Relaxed surfaces of RbCu3O2 (P-3m1)

Miller indices refer to the conventional cell with roughly a = 5.1 Å, c = 5.1 Å. A slab's termination, or an adsorbate's site, needn't be the most stable one. Unless it was free, the lattice is the bulk crystal's, which may come from another functional.

A (0001) slab (18 Cu, 12 O and 6 Rb atoms), relaxed in r2SCAN:
36
Lattice="5.061 0 0 0 8.7659 0 0 0 31.6845" pbc="T T F"
Rb 0 0.147 8.318
O 2.531 7.466 9.409
O 0 2.74 9.513
Cu 0 4.325 10.435
Cu 1.27 6.596 10.439
Cu 3.791 6.596 10.439
Cu 2.531 0.026 10.686
Cu 1.269 2.16 10.701
Cu 3.792 2.16 10.701
O 0 5.814 11.496
O 2.531 1.461 11.845
Rb 2.531 4.407 13.17
Rb 0 8.764 13.246
O 0 2.924 14.733
O 2.531 7.303 14.731
Cu 1.265 2.191 15.842
Cu 3.796 2.191 15.842
Cu 0 4.385 15.839
Cu 1.265 6.574 15.842
Cu 3.796 6.574 15.842
Cu 2.531 8.764 15.846
O 2.531 1.459 16.952
O 0 5.846 16.954
Rb 2.531 4.384 18.439
Rb 0 8.742 18.515
O 0 2.922 19.839
O 2.531 7.335 20.189
Cu 1.262 2.223 20.984
Cu 3.799 2.223 20.984
Cu 0 4.357 20.999
Cu 2.531 0.058 21.25
Cu 1.26 6.552 21.246
Cu 3.801 6.552 21.246
O 2.531 1.643 22.171
O 0 5.683 22.275
Rb 2.531 4.236 23.366

A (0001) slab (9 Cu, 6 O and 3 Rb atoms), relaxed in r2SCAN with the first 6 atoms held:
18
Lattice="5.061 0 0 -2.5305 4.383 0 0 0 30.1642" pbc="T T F"
O 0 2.922 13.212
Cu 2.531 0 14.322
Cu -1.265 2.191 14.322
Cu 1.265 2.191 14.322
O 2.531 1.461 15.432
Rb 0 0 16.953
O 0 2.922 8.021
Cu 2.531 0.001 9.07
Cu 1.266 2.191 9.07
Cu 3.795 2.191 9.07
O 2.531 1.461 10.182
Rb 0 0 11.584
O 0 2.922 18.599
Cu -1.264 2.192 19.711
Cu 1.264 2.192 19.711
Cu 0 4.382 19.711
O 2.531 1.461 20.84
Rb 0 0 22.166
